Relaxed point defects in Ba2ZnMoO6 (Fm-3m)

Each is one defect in a periodic cell, named by the atoms that it adds and removes. Nearby atoms may have rearranged, and its site needn't be the most stable one. Unless it was free, the lattice is the bulk crystal's, which may come from another functional.

One O vacancy (Ba12Mo6O35Zn6, charge +2), loosely relaxed in r2SCAN:
59
Lattice="8.1108 4.0554 -4.0554 4.0554 -8.1108 -4.0554 -4.0554 -4.0554 -8.1108" pbc="T T T"
Ba 6.083 -6.081 -14.188
O 1.934 -8.106 -12.167
Zn 4.063 -8.097 -12.183
O 6.176 -8.149 -12.211
O 8.093 -6.201 -12.179
O 4.048 -5.96 -12.166
O 5.975 -4.059 -12.162
Zn 8.095 -4.081 -12.159
Mo 4.065 -4.041 -12.159
O 4.123 -2.076 -12.163
O -0.008 -8.113 -10.244
Ba 2.073 -6.131 -10.19
Ba 6.084 -6.098 -10.158
O 4.047 -4.041 -10.236
Ba 2.056 -1.982 -10.188
Ba 2.022 -10.092 -10.091
Ba 6.084 -2.061 -10.108
O 4.123 -0.007 -10.092
O 4.066 -8.116 -10.031
O 8.109 -4.052 -10.042
O -0.146 -4.061 -9.948
O 2.13 -8.087 -8.084
Mo 4.075 -8.103 -8.1
O 4.06 -6.185 -8.105
O 8.104 -5.979 -8.115
O -0.157 -5.891 -8.117
Mo 0.249 -4.058 -8.111
O 2.021 -4.063 -8.106
O 6.187 -4.052 -8.117
Mo 8.097 -4.055 -8.114
O 10.02 -4.055 -8.116
Zn 11.994 -4.062 -8.105
Zn 4.158 -4.049 -8.12
O -0.151 -2.224 -8.109
O 8.108 -2.128 -8.118
O 4.047 -1.934 -8.125
Mo 4.065 -0.011 -8.127
O 5.975 -0.008 -8.109
Zn 8.096 -0.011 -8.091
O -0.153 -4.053 -6.277
O 8.104 -4.056 -6.19
O 4.048 -0.004 -6.209
O 4.121 -8.105 -6.145
Ba 6.094 -6.049 -6.12
Ba 6.088 -2.01 -6.07
Ba 6.085 2.017 -6.088
Ba 2.055 -6.128 -6.038
O 4.061 -4.064 -5.984
Ba 2.071 -1.982 -6.036
O 8.094 0.01 -5.968
O 4.122 -6.025 -4.063
O 2.131 -4.086 -4.082
Mo 4.075 -4.07 -4.066
O 4.066 -2.139 -4.054
O -0.008 -1.925 -4.055
O 1.934 -0.002 -4.063
Zn 4.063 0.014 -4.069
O 6.176 0.042 -4.022
Ba 2.022 -2.078 -2.078

One Ba vacancy (Ba11Mo6O36Zn6, charge -2), loosely relaxed in r2SCAN:
59
Lattice="8.1108 4.0554 -4.0554 4.0554 -8.1108 -4.0554 -4.0554 -4.0554 -8.1108" pbc="T T T"
Ba 6.112 -6.085 -14.199
Zn 0.05 -12.116 -12.15
O 1.92 -8.077 -12.203
O 6.178 -8.12 -12.165
O 4.048 -5.987 -12.172
Mo 4.061 -4.061 -12.179
O 5.984 -4.067 -12.176
O 4.065 -2.132 -12.169
Zn 4.026 -8.154 -12.123
O 8.079 -6.185 -12.139
O -0.038 -8.08 -10.25
O 4.059 -4.052 -10.253
Ba 6.1 -1.998 -10.155
Ba 2.012 -6.099 -10.12
Ba 6.077 -6.102 -10.13
O 0.013 -4.062 -10.051
Ba 2.023 -2.037 -10.13
O 4.087 -8.077 -10.034
O 8.12 -4.063 -10.045
O 4.026 -0.036 -10.043
Zn 0.043 -8.129 -8.157
Mo 4.018 -8.149 -8.155
O -1.92 -4.094 -8.154
O 0.031 -2.137 -8.154
Mo 4.09 0.041 -8.156
O 2.136 -8.075 -8.078
O 4.065 -6.174 -8.106
O 0.002 -5.991 -8.128
O 8.116 -5.976 -8.123
O 1.925 -4.064 -8.131
Zn 4.041 -4.056 -8.104
Mo -0.037 -4.018 -8.076
O 6.194 -4.049 -8.125
Mo 8.12 -4.05 -8.113
O 10.042 -4.049 -8.11
O 8.114 -2.124 -8.121
O 4.052 -1.932 -8.123
O 5.975 -0.039 -8.079
O 4.057 -8.099 -6.18
O 0.032 -4.09 -6.198
O 8.103 -4.053 -6.192
O 4.047 0.003 -6.186
Ba 2.035 -6.066 -6.103
Ba 6.072 -6.102 -6.075
Ba 2.043 -2.026 -6.092
Ba 6.046 -2.031 -6.087
Ba 6.092 2.034 -6.115
O 4.056 -4.054 -5.99
O 8.114 -0.001 -5.994
O 4.019 -5.975 -4.092
Zn -0.011 -4.018 -4.101
O 2.126 -4.044 -4.071
O 4.054 -2.125 -4.062
Zn 4.038 -0.018 -4.055
O 6.192 0.001 -4.069
Mo 4.095 -4.092 -4.022
O 0.03 -1.918 -4.024
O 1.924 0.012 -4.046
Ba 2.043 -2.015 -2.045

One Mo vacancy (Ba12Mo5O36Zn6, charge -6), loosely relaxed in r2SCAN:
59
Lattice="8.1108 4.0554 -4.0554 4.0554 -8.1108 -4.0554 -4.0554 -4.0554 -8.1108" pbc="T T T"
Ba 6.09 -6.071 -14.208
Zn 4.011 -8.161 -12.251
O 6.212 -8.186 -12.265
O 1.903 -8.133 -12.224
O 8.035 -6.242 -12.2
O 4.03 -5.957 -12.212
Mo 4.055 -4.056 -12.168
Zn 8.006 -4.015 -12.207
Zn 0.042 -12.116 -12.085
O 5.984 -4.088 -12.134
O 4.078 -2.154 -12.128
O 4.068 -8.127 -10.351
O -0.101 -8.068 -10.252
O 4.028 -4.011 -10.267
Ba 6.09 -2.014 -10.153
Ba 2.02 -2.04 -10.124
O 4.071 -0.038 -10.082
Ba 2.198 -9.968 -9.994
Ba 2.201 -6.276 -9.951
O 0.098 -4.096 -10.03
O 8.035 -4.026 -9.981
Ba 5.864 -6.284 -9.944
O -0.098 -5.971 -8.153
O -0.043 -2.161 -8.196
O 4.041 -1.969 -8.151
O 5.951 -0.094 -8.188
O 1.793 -8.122 -8.101
O 4.067 -5.873 -8.095
O 8.184 -5.923 -8.082
Mo -0.001 -4.064 -8.123
Mo 8.109 -4.059 -8.118
O -1.905 -4.032 -8.058
O 1.903 -3.998 -8.088
Zn 4.011 -3.972 -8.064
O 8.125 -2.086 -8.075
Mo 4.053 0.005 -8.108
O 6.212 -3.961 -8.038
O 10.007 -3.98 -8.018
Ba 2.195 -6.231 -6.253
Ba 6.293 2.228 -6.288
Ba 5.911 -6.247 -6.232
O 0.036 -4.136 -6.22
O 4.128 -0.029 -6.245
O 8.094 -4.017 -6.144
Ba 6.074 -2.041 -6.072
O 4.015 -3.975 -5.951
O 8.137 -0.041 -5.96
O 4.039 -8.094 -5.875
Ba 1.854 -1.876 -5.923
Zn 0.042 -4.139 -4.108
O 2.151 -4.113 -4.084
O -0.014 -2.238 -4.073
O 2.261 0.013 -4.068
O 6.181 0.036 -4.093
O 4.093 -5.948 -3.976
Mo 4.056 -4.045 -4.048
O 4.15 -2.138 -4.019
Zn 4.16 -0.039 -4.018
Ba 1.857 -1.834 -2.222

One Mo vacancy (Ba12Mo5O36Zn6, charge -5, atomic moments summing to 0.9 μB), loosely relaxed in r2SCAN:
59
Lattice="8.1108 4.0554 -4.0554 4.0554 -8.1108 -4.0554 -4.0554 -4.0554 -8.1108" pbc="T T T"
Ba 6.097 -6.063 -14.205
O 6.203 -8.175 -12.252
O 1.908 -8.13 -12.211
Zn 4.013 -8.149 -12.25
O 8.042 -6.242 -12.2
O 4.036 -5.961 -12.2
Mo 4.055 -4.055 -12.169
Zn 8.009 -4.013 -12.21
O 5.982 -4.081 -12.14
O 4.073 -2.148 -12.137
O -0.088 -8.084 -10.258
O 4.069 -8.116 -10.342
O 4.034 -4.017 -10.265
Ba 6.098 -2.019 -10.158
Ba 2.01 -2.046 -10.132
O 4.069 -0.04 -10.083
Ba 2.181 -9.977 -10
Ba 2.172 -6.26 -9.961
Ba 5.907 -6.26 -9.959
O 0.086 -4.081 -10.023
O 8.044 -4.025 -9.982
O -0.027 -2.149 -8.173
O 4.039 -1.969 -8.15
O 5.957 -0.084 -8.178
O 1.801 -8.121 -8.1
O -0.088 -5.964 -8.142
O 4.069 -5.88 -8.107
O 8.177 -5.923 -8.082
Mo -0.003 -4.056 -8.116
Mo 8.111 -4.059 -8.118
O -1.912 -4.036 -8.071
O 1.906 -4.009 -8.092
Zn 4.011 -3.973 -8.074
O 8.124 -2.086 -8.075
Mo 4.053 0.005 -8.108
Zn -4.016 -4.015 -8.031
O 6.206 -3.971 -8.048
O 10.016 -3.991 -8.029
Ba 6.256 2.208 -6.27
Ba 2.179 -6.219 -6.248
Ba 5.929 -6.244 -6.225
O 0.021 -4.116 -6.21
O 4.12 -0.029 -6.244
O 8.094 -4.016 -6.143
Ba 6.068 -2.036 -6.067
O 4.032 -3.995 -5.962
O 8.13 -0.036 -5.963
O 4.04 -8.105 -5.884
Ba 1.871 -1.894 -5.919
Zn 0.041 -4.138 -4.099
O 2.146 -4.101 -4.079
Mo 4.055 -4.053 -4.056
O -0.017 -2.232 -4.063
O 2.254 0.013 -4.071
O 6.182 0.029 -4.087
O 4.08 -5.961 -3.998
O 4.14 -2.145 -4.031
Zn 4.157 -0.04 -4.016
Ba 1.881 -1.849 -2.214

One interstitial O atom (Ba12Mo6O37Zn6, charge -2), loosely relaxed in r2SCAN:
61
Lattice="8.1108 4.0554 -4.0554 4.0554 -8.1108 -4.0554 -4.0554 -4.0554 -8.1108" pbc="T T T"
Ba 6.107 -6.047 -14.211
Zn 0.018 -12.099 -12.159
O 6.188 -8.103 -12.209
O 8.13 -6.182 -12.175
O 4.07 -5.95 -12.164
Mo 4.021 -4.015 -12.16
O 5.991 -4.016 -12.161
O 4.055 -2.081 -12.155
O 1.966 -8.084 -12.113
Zn 4.073 -8.069 -12.138
Ba 6.112 -5.974 -10.312
O -0.011 -8.094 -10.222
O 4.085 -4.001 -10.235
Ba 2.019 -2.007 -10.174
Ba 2.062 -10.056 -10.086
Ba 2.058 -6.102 -10.116
O -0.07 -4.016 -10.071
Ba 6.103 -1.996 -10.127
O 4.159 -8.076 -10.034
O 8.124 -3.987 -10.037
O 4.073 0.009 -10.031
O 1.888 -4.007 -8.202
Zn 0.103 -8.078 -8.116
O 2.135 -8.102 -8.106
Mo 4.293 -8.061 -8.115
O 5.883 -6.94 -8.107
O 3.712 -6.103 -8.108
O -0.007 -5.955 -8.136
O 8.24 -5.873 -8.106
Zn 4.115 -4.138 -8.121
O -1.931 -4.032 -8.079
Mo -0.008 -4.044 -8.143
O 6.221 -3.978 -8.099
Mo 8.126 -4.012 -8.101
O 10.083 -3.945 -8.112
O 0.005 -2.098 -8.113
O 8.138 -2.057 -8.094
O 4.049 -1.927 -8.117
Mo 4.069 0.002 -8.11
O 5.962 -0.048 -8.087
O 4.158 -8.08 -6.195
O 0.027 -4.058 -6.218
O 8.135 -3.982 -6.168
Ba 2.031 -2.095 -6.232
O 4.012 0.025 -6.177
Ba 2.061 -6.099 -6.113
Ba 6.076 -1.975 -6.058
Ba 6.12 2.109 -6.118
O 4.091 -4.022 -5.974
O 8.13 0.008 -5.967
Ba 6.096 -5.964 -5.902
Zn 0.028 -3.963 -4.063
O 2.156 -4.03 -4.057
O -0.292 -1.97 -4.053
O 1.863 -1.017 -4.073
Zn 3.625 0.073 -4.062
O 4.078 -5.947 -4.043
Mo 4.049 -3.982 -4.033
O 4.169 -2.138 -4.047
O 6.222 0.031 -4.044
Ba 2.009 -2.077 -1.89

One interstitial O atom (Ba12Mo6O37Zn6, charge -1, atomic moments summing to 0.9 μB), loosely relaxed in r2SCAN:
61
Lattice="8.1108 4.0554 -4.0554 4.0554 -8.1108 -4.0554 -4.0554 -4.0554 -8.1108" pbc="T T T"
Ba 6.098 -6.045 -14.217
O 6.193 -8.092 -12.207
O 8.136 -6.171 -12.177
O 4.06 -5.952 -12.17
Mo 4.018 -4.02 -12.164
O 5.977 -4.02 -12.164
O 4.047 -2.089 -12.155
O 1.953 -8.073 -12.111
Zn 4.07 -8.067 -12.141
Ba 6.111 -5.97 -10.315
O -0.003 -8.078 -10.216
O 4.066 -4.007 -10.243
Ba 2.02 -2.002 -10.163
Ba 2.053 -10.075 -10.106
Ba 2.063 -6.079 -10.115
O -0.065 -4.022 -10.066
Ba 6.106 -2.003 -10.126
O 4.148 -8.073 -10.028
O 8.134 -4.006 -10.048
O 4.074 0.015 -10.032
O 1.894 -4.012 -8.185
Zn 0.079 -8.083 -8.113
O 2.165 -8.086 -8.111
Mo 4.184 -8.075 -8.109
O 5.865 -7.064 -8.102
O 3.789 -6.09 -8.1
O -0.002 -5.959 -8.126
O 8.221 -5.907 -8.112
Zn 4.096 -4.091 -8.124
O -1.932 -4.031 -8.08
Mo -0.009 -4.045 -8.134
O 6.214 -4.017 -8.112
Mo 8.121 -4.027 -8.111
O 10.071 -3.97 -8.111
O 0.002 -2.099 -8.114
O 8.128 -2.077 -8.103
O 4.058 -1.923 -8.122
Mo 4.071 0.011 -8.116
O 5.969 -0.03 -8.091
O 4.139 -8.081 -6.191
O 0.021 -4.046 -6.21
O 8.128 -4 -6.178
Ba 2.037 -2.09 -6.244
O 4.015 0.026 -6.177
Ba 2.055 -6.08 -6.094
Ba 6.086 -1.984 -6.074
Ba 6.113 2.092 -6.109
O 4.085 -4.008 -5.966
O 8.117 0.017 -5.973
Ba 6.089 -5.957 -5.897
Zn 4.062 -8.051 -4.052
Zn 0.02 -3.989 -4.059
O -0.233 -1.956 -4.06
O 1.861 -0.912 -4.071
Zn 3.852 0.04 -4.061
O 6.195 0.032 -4.052
O 4.063 -5.934 -4.037
O 2.148 -3.995 -4.049
Mo 4.047 -3.977 -4.03
O 4.16 -2.111 -4.04
Ba 2.011 -2.074 -1.877

One interstitial Ba atom (Ba13Mo6O36Zn6, charge +2), loosely relaxed in r2SCAN:
61
Lattice="8.1108 4.0554 -4.0554 4.0554 -8.1108 -4.0554 -4.0554 -4.0554 -8.1108" pbc="T T T"
Zn 7.361 -4.857 -13.063
O 6.238 -8.034 -12.189
O 4.169 -5.907 -12.154
O 6.052 -3.881 -12.186
Zn 4.118 -8.073 -12.122
O 2.056 -8.008 -12.102
Mo 4.106 -4.011 -12.133
O 4.09 -2.047 -12.12
O 8.148 -6.103 -11.956
O 4.169 -4.004 -10.227
Ba 2.177 -10.113 -10.129
O 0.339 -7.966 -10.112
Ba 6.047 -6.254 -10.124
Ba 2.192 -5.98 -10.098
Ba 2.095 -1.957 -10.147
Ba 6.01 -1.771 -10.105
O 4.186 -8.086 -9.974
O 0.138 -3.737 -10.013
O 4.04 0.155 -10.042
O 7.059 -4.079 -9.641
O 9.733 -3.933 -8.506
O 0.085 -5.706 -8.434
Zn 4.157 -3.986 -8.172
O 2.426 -8.5 -8.145
O 8.087 -5.958 -8.102
Zn -3.845 -3.967 -8.105
Mo 0.16 -3.9 -8.093
O 2.094 -3.933 -8.066
O 7.969 -2.087 -8.085
O 4.106 -1.844 -8.148
Mo 4.076 0.016 -8.079
O 5.991 0.119 -8.13
Mo 4.209 -8.128 -8.041
O 4.042 -6.211 -8.033
Mo 7.854 -4.112 -8.022
O -1.79 -3.943 -8.028
O 0.124 -2.003 -7.999
O 5.997 -4.034 -7.508
Ba 0.557 -7.576 -7.147
Ba 9.908 -2.287 -6.413
O 0.184 -4.108 -6.165
O 4.107 0.001 -6.18
O 4.137 -8.074 -6.099
O 8.154 -4.083 -6.116
Ba 6.143 -6.084 -5.95
Ba 2.105 -1.95 -6.013
Ba 6.119 -1.916 -6.014
Ba 6.25 1.929 -6.009
Ba 2.459 -5.669 -5.852
O 8.159 0.04 -5.939
O 4.09 -3.824 -5.8
O 4.186 -5.889 -3.955
Zn 0.057 -4.01 -4.03
O 0.308 -1.982 -3.996
O 2.063 0.028 -3.983
O 6.261 0.062 -4.002
Mo 4.23 -3.885 -3.95
O 4.177 -2.01 -3.881
Zn 4.113 0.069 -3.945
O 2.309 -4.042 -3.796
Ba 2.099 -1.936 -1.969

One interstitial Zn atom (Ba12Mo6O36Zn7, charge +2), loosely relaxed in r2SCAN:
61
Lattice="8.1108 4.0554 -4.0554 4.0554 -8.1108 -4.0554 -4.0554 -4.0554 -8.1108" pbc="T T T"
Ba 6.067 -6.101 -14.178
O 6.186 -8.115 -12.199
O 8.113 -6.201 -12.205
O 4.053 -5.985 -12.177
Mo 4.133 -4.066 -12.155
O 6.009 -4.073 -12.166
O 4.084 -2.147 -12.162
Zn 4.05 -8.09 -12.129
O 1.859 -8.036 -12.127
Zn 8.093 -4.033 -12.148
O -0.047 -8.081 -10.193
O 4.079 -4.065 -10.241
Ba 2.002 -10.093 -10.109
Ba 6.068 -6.095 -10.146
Ba 2.006 -6.035 -10.097
Ba 2.03 -2.042 -10.112
Ba 6.07 -2.034 -10.134
O 4.059 -0.014 -10.081
O 3.994 -8.067 -10.003
O 8.118 -4.05 -10.049
O 0.039 -4.069 -9.947
O 8.182 -5.971 -8.189
Mo 8.156 -4.027 -8.156
Mo 4.05 -0.004 -8.206
O 2.065 -8.058 -8.078
Mo 3.941 -8.063 -8.088
O 4.019 -6.146 -8.068
O 6.214 -4.094 -8.116
O 10.049 -4.054 -8.118
O -1.947 -3.999 -8.092
Zn 4.023 -4.036 -8.113
O -0.044 -2.09 -8.074
O 8.129 -2.132 -8.128
O 4.062 -1.931 -8.119
O 5.967 -0.021 -8.098
O -0.04 -5.93 -8.037
Mo -0.032 -4.015 -7.984
O 1.887 -4.015 -8.046
Ba 6.26 -2.204 -6.268
O 4.031 -8.061 -6.165
O 8.113 -4.095 -6.211
O 3.985 0.043 -6.246
Ba 2.003 -6.027 -6.064
O -0.043 -4.003 -6.11
Ba 1.988 -1.978 -6.077
Ba 6.09 2.028 -6.094
O 8.098 -0.012 -5.969
Ba 5.864 -5.864 -5.862
O 4.016 -3.981 -5.921
Zn 4.689 -0.61 -4.705
O 1.84 0.002 -4.091
Zn 8.099 4.024 -4.07
O 3.997 -5.944 -4.003
Zn -0.028 -3.981 -4.009
O 2.079 -4.023 -4.012
Mo 3.971 -4.047 -3.974
O -0.066 -1.873 -4.025
O 6.235 0.034 -3.99
O 3.944 -2.106 -3.946
Zn 3.379 0.651 -3.366
Ba 1.983 -1.99 -1.982

One interstitial Mo atom (Ba12Mo7O36Zn6, charge +6), loosely relaxed in r2SCAN:
61
Lattice="8.1108 4.0554 -4.0554 4.0554 -8.1108 -4.0554 -4.0554 -4.0554 -8.1108" pbc="T T T"
Ba 6.09 -6.116 -14.125
O 6.242 -8.196 -12.177
O 8.167 -6.256 -12.173
O 4.044 -6.023 -12.239
Mo 4.052 -4.051 -12.181
O 5.967 -4.035 -12.209
Zn 4.105 -8.094 -12.089
Zn 8.029 -3.994 -12.14
O 4.038 -2.155 -12.15
Zn 4.046 -0.063 -12.104
O 1.823 -7.995 -11.953
Ba 6.05 -6.049 -10.55
O 4.12 -4.149 -10.231
Ba 6.028 -2.061 -10.171
O -0.09 -8.082 -10.105
Ba 2.032 -6.044 -10.136
Ba 2.052 -2.061 -10.102
O 4.064 -0.063 -10.066
Ba 1.92 -10.11 -10.024
O 4.011 -7.976 -9.953
O 8.049 -4.006 -10.045
O 8.194 -6.223 -8.563
O -0.025 -5.849 -8.218
O 10.051 -4.16 -8.205
O 1.869 -4.053 -8.193
Zn 4.082 -4.059 -8.165
Mo 8.253 -3.931 -8.172
O 4.171 -2.041 -8.171
Mo 4.122 -0.079 -8.169
O 6.055 -0.029 -8.199
Mo 3.909 -8.151 -8.105
O 8.07 -2.16 -8.095
O 2.125 -7.961 -8.029
O 6.366 -4.655 -8.004
O -1.9 -4.013 -8.026
O 0.005 -2.117 -8.018
Zn 8.076 0.029 -7.988
O 4.661 -6.287 -7.937
Mo -0.019 -4.013 -7.84
Mo 6.697 -6.643 -7.706
O 8.162 -4.224 -6.309
O 4.186 -0.166 -6.28
O 4.156 -8.087 -6.21
Ba 2.099 -2.045 -6.158
Ba 6.132 1.955 -6.159
O 0.061 -4.091 -6.072
Ba 6.142 -2.175 -6.105
Ba 2.117 -6.007 -6.038
O 8.053 -0.005 -5.966
O 3.984 -4 -5.832
Ba 5.821 -5.809 -5.318
O 2.137 -0.029 -4.452
Zn 4.428 -0.356 -4.398
O 0.069 -1.843 -4.072
O 2.01 -4.021 -3.951
O 3.886 -5.946 -3.868
Mo 3.864 -3.951 -3.857
O 3.923 -2.089 -3.852
O 6.21 -0.018 -3.95
O 3.519 0.6 -2.332
Ba 1.969 -1.961 -1.917

One interstitial Mo atom (Ba12Mo7O36Zn6, charge +5, atomic moments summing to 0.9 μB), loosely relaxed in r2SCAN:
61
Lattice="8.1108 4.0554 -4.0554 4.0554 -8.1108 -4.0554 -4.0554 -4.0554 -8.1108" pbc="T T T"
Ba 6.096 -6.1 -14.137
O 6.231 -8.201 -12.171
O 8.162 -6.259 -12.174
O 4.064 -6.011 -12.234
Mo 4.058 -4.038 -12.184
O 5.976 -4.026 -12.206
O 4.036 -2.143 -12.151
Zn 4.103 -8.091 -12.094
Zn 4.044 -0.067 -12.094
O 1.837 -7.991 -11.964
Ba 6.069 -6.054 -10.568
O 4.12 -4.134 -10.239
Ba 6.028 -2.074 -10.153
O -0.076 -8.08 -10.113
Ba 2.05 -6.049 -10.136
O 8.077 -3.948 -10.054
Ba 2.027 -2.069 -10.107
Ba 1.911 -10.119 -10.019
O 3.967 -8.008 -9.986
O 4.061 -0.074 -10.048
O 8.264 -6.06 -8.502
O -0.019 -5.86 -8.236
O 1.872 -4.07 -8.195
O 10.067 -4.096 -8.177
Mo 8.254 -3.935 -8.159
Mo 4.117 -0.094 -8.151
O 6.036 -0.037 -8.175
Mo 3.923 -8.178 -8.12
Zn -0.058 -8.03 -8.089
Zn 4.148 -4.097 -8.139
O 8.037 -2.146 -8.087
O 4.163 -2.046 -8.142
O 2.12 -7.949 -8.048
O 4.598 -6.262 -7.975
O 6.333 -4.594 -8.027
O -1.886 -4.045 -8.006
O 0.024 -2.149 -8.01
Zn 8.085 0.006 -7.984
Mo 6.654 -6.617 -7.807
Mo 0.004 -4.039 -7.821
O 8.162 -4.178 -6.284
O 4.127 -8.11 -6.219
O 4.153 -0.136 -6.246
O 0.075 -4.124 -6.055
Ba 6.13 -2.166 -6.075
Ba 2.109 -2.053 -6.137
Ba 6.116 1.964 -6.147
Ba 2.154 -6.032 -6.038
O 8.068 0.006 -5.967
O 4.01 -4.025 -5.843
Ba 5.884 -5.885 -5.302
O 1.976 -0.114 -4.388
Zn 4.381 -0.298 -4.332
O -0.003 -1.885 -4.084
O 2.031 -4.01 -3.961
O 6.217 -0.033 -3.977
O 3.892 -5.952 -3.862
Mo 3.902 -3.967 -3.876
O 3.951 -2.096 -3.886
O 3.531 0.576 -2.453
Ba 1.982 -1.944 -1.954

O in place of one Ba atom (Ba11Mo6O37Zn6, charge -2), loosely relaxed in r2SCAN:
60
Lattice="8.1108 4.0554 -4.0554 4.0554 -8.1108 -4.0554 -4.0554 -4.0554 -8.1108" pbc="T T T"
Ba 6.033 -6.048 -14.209
O 8.439 -7.009 -13.747
O 6.276 -8.056 -12.294
O 1.914 -8.093 -12.187
O 4.047 -5.984 -12.16
Mo 4.062 -4.052 -12.166
O 5.979 -4.066 -12.16
O 4.076 -2.134 -12.157
Zn 3.998 -8.154 -12.143
O 8.111 -6.081 -11.688
O 4.134 -0.218 -10.283
O -0.055 -8.097 -10.247
O 4.053 -4.044 -10.237
O 4.126 -8.078 -10.063
Ba 2.005 -6.097 -10.123
Ba 6.054 -6.069 -10.091
O 0.044 -4.049 -10.057
Ba 2.021 -2.047 -10.114
Ba 6.134 -2.023 -10.139
O 8.127 -3.957 -9.994
Mo 4.021 -8.153 -8.184
O -1.894 -4.072 -8.204
Zn 0.054 -8.183 -8.144
O 2.152 -8.065 -8.111
O 4.069 -6.185 -8.101
O 0.006 -5.988 -8.138
O 8.113 -5.964 -8.123
O 1.938 -4.072 -8.127
O 10.043 -4.05 -8.1
Mo -0.034 -4.018 -8.08
Zn 4.043 -4.035 -8.086
O 6.191 -4.04 -8.114
Mo 8.132 -4.039 -8.106
O 0.071 -2.125 -8.142
O 8.123 -2.108 -8.06
O 4.04 -1.903 -8.09
O 6.001 -0.095 -8.035
Mo 4.121 0.082 -8.039
O 4.058 -8.114 -6.197
O 0.027 -4.098 -6.204
O 8.101 -4.058 -6.161
O 4.043 -0.028 -6.155
Ba 2.041 -6.056 -6.121
Ba 6.079 -6.093 -6.089
Ba 2.044 -2.05 -6.081
Ba 6.056 -2.047 -6.068
Ba 6.137 2.05 -6.077
O 4.062 -4.036 -5.991
O 8.123 0.019 -5.977
Zn 4.103 -8.075 -4.194
O 3.998 -5.974 -4.141
Zn -0.025 -4.014 -4.101
O 2.119 -4.034 -4.082
O 4.059 -2.128 -4.051
O 1.933 0.011 -4.052
O 6.189 0.01 -4.067
Mo 4.09 -4.112 -4.015
O 0.032 -1.918 -4.044
Zn 4.042 -0.021 -4.018
Ba 2.054 -2.022 -2.056

O in place of one Ba atom (Ba11Mo6O37Zn6, charge -1, atomic moments summing to 0.9 μB), loosely relaxed in r2SCAN:
60
Lattice="8.1108 4.0554 -4.0554 4.0554 -8.1108 -4.0554 -4.0554 -4.0554 -8.1108" pbc="T T T"
Ba 6.07 -6.038 -14.2
O 8.669 -7.085 -13.777
O 6.332 -8.076 -12.311
O 1.909 -8.093 -12.18
Mo 4.062 -4.046 -12.159
O 5.979 -4.042 -12.153
O 4.065 -2.119 -12.155
Zn 3.964 -8.17 -12.129
O 4.063 -5.982 -12.149
O 8.06 -6.089 -11.883
O -0.055 -8.092 -10.254
O 4.092 -0.096 -10.342
O 4.05 -4.033 -10.226
O 4.131 -8.083 -10.08
Ba 1.99 -6.08 -10.119
Ba 6.044 -6.044 -10.085
Ba 2.011 -2.068 -10.116
Ba 6.128 -2.039 -10.143
O 0.029 -4.036 -10.038
O 8.134 -4.005 -10.012
Mo 4.014 -8.162 -8.208
Zn 0.049 -8.122 -8.162
O -1.907 -4.068 -8.181
O 2.146 -8.081 -8.132
O 4.054 -6.192 -8.127
O -0.002 -5.983 -8.116
O 8.117 -5.972 -8.114
Zn 4.03 -4.085 -8.074
Mo -0.047 -4.004 -8.06
O 1.93 -4.049 -8.105
O 6.188 -4.038 -8.112
Mo 8.125 -4.047 -8.104
O 10.034 -4.049 -8.099
O 0.054 -2.118 -8.131
O 8.119 -2.121 -8.079
O 4.071 -1.88 -8.096
O 6.008 -0.088 -7.967
Mo 4.135 0.008 -7.931
O 4.044 -8.12 -6.216
O 0 -4.092 -6.187
O 8.109 -4.062 -6.159
Ba 2.04 -6.05 -6.124
Ba 6.06 -6.091 -6.101
O 4.041 0.006 -6.123
Ba 6.128 2.075 -6.083
O 4.065 -4.023 -5.995
Ba 2.01 -2.086 -6.048
Ba 6.102 -2.084 -6.028
O 8.129 0.019 -5.967
Zn 4.091 -8.072 -4.253
O 3.998 -5.969 -4.14
Zn -0.019 -4.03 -4.077
O 2.111 -4.04 -4.076
O 4.058 -2.119 -4.065
O 0.019 -1.924 -4.05
O 1.927 0.006 -4.067
O 6.194 0.012 -4.072
Mo 4.086 -4.107 -4.017
Zn 4.038 -0.021 -3.962
Ba 2.059 -2.017 -2.061

O in place of one Zn atom (Ba12Mo6O37Zn5, charge +2), loosely relaxed in r2SCAN:
60
Lattice="8.1108 4.0554 -4.0554 4.0554 -8.1108 -4.0554 -4.0554 -4.0554 -8.1108" pbc="T T T"
Ba 6.174 -6.158 -14.262
Zn 4.053 -8.242 -12.187
O 1.929 -8.066 -12.159
O 4.075 -6.054 -12.175
Mo 4.1 -4.283 -12.17
Zn 8.117 -4.082 -12.158
O 5.95 -3.975 -12.162
O 4.173 -1.685 -12.162
O 6.154 -8.139 -12.121
O 8.065 -6.172 -12.116
O 4.077 -3.941 -10.308
O -0.04 -8.067 -10.232
Ba 2.022 -6.159 -10.165
Ba 2.08 -1.944 -10.175
Ba 1.98 -10.16 -10.127
O 4.029 -8.132 -10.12
Ba 6.129 -6.112 -10.096
O -0.064 -4.06 -9.976
O 8.075 -4.042 -10.013
Ba 6.137 -2.064 -10.042
O 4.085 0.002 -9.902
O 2.082 -8.093 -8.177
Mo 4.036 -8.13 -8.181
O 4.016 -6.171 -8.204
O -3.666 -4.434 -8.217
O 8.066 -5.998 -8.064
O -0.042 -5.935 -8.113
O -2.358 -4.183 -8.104
Mo 0.256 -4.088 -8.111
O 2.032 -4.052 -8.116
Zn 4.161 -4.065 -8.095
O 6.145 -4.06 -8.09
Mo 8.109 -4.068 -8.076
O 9.931 -4.068 -8.084
O -0.119 -2.23 -8.123
O 8.083 -2.105 -8.06
O 4.044 -1.928 -8.054
Mo 4.054 -0.001 -8.068
Zn 8.118 -0.009 -8.092
O 5.991 0.014 -8.043
O 3.998 -8.064 -6.319
O -0.089 -4.071 -6.263
Ba 6.034 -6.09 -6.103
O 8.071 -4.075 -6.131
Ba 6.048 -2.04 -6.098
O 4.07 0.021 -6.113
Ba 6.064 2.063 -6.096
Ba 2.097 -6.184 -5.99
O 4.032 -4.013 -5.98
Ba 2.073 -1.995 -6.038
O 8.135 0.11 -5.912
Mo 4.066 -4.051 -4.065
O 2.093 -4.01 -4.075
O -0.034 -1.927 -4.108
O 1.886 0.005 -4.095
Zn 4.054 0.007 -4.064
O 4.061 -5.866 -4.045
O 4.075 -2.042 -4.034
O 6.297 0.145 -4.04
Ba 2.072 -2.063 -2.119
